Relaxed structures from a DFT study of the gas-phase ligand exchange GaF3 + SiH2Cl2 → GaHF2 + SiHCl2F

They can include metastable forms and fragments. Learned potentials proposed many of the starting structures.

The products' complex (2 Cl, 3 F, 1 Ga, 2 H and 1 Si atoms, singlet), relaxed in ωB97X-D3(BJ):
9
pbc="F F F"
Ga -0.835 0.442 -1.607
F 0.686 0.09 -2.408
F -0.577 1.731 -0.422
F -0.357 -0.898 0.058
Cl -0.501 0.458 2.668
Si 0.646 -0.357 1.235
H 1.615 0.559 0.646
H -2.22 0 -2.102
Cl 1.543 -2.025 1.931

The reactants' complex (2 Cl, 3 F, 1 Ga, 2 H and 1 Si atoms, singlet), relaxed in ωB97X-D3(BJ):
9
pbc="F F F"
Ga 1.749 0.115 0.528
F 2.286 -1.16 1.585
F 2.481 1.692 0.608
F 1.122 -0.391 -1.053
Cl -3.425 0.085 -0.106
Si -1.447 -0.129 -0.538
H -1.157 -1.554 -0.701
H -1.092 0.823 -1.591
Cl -0.517 0.519 1.268
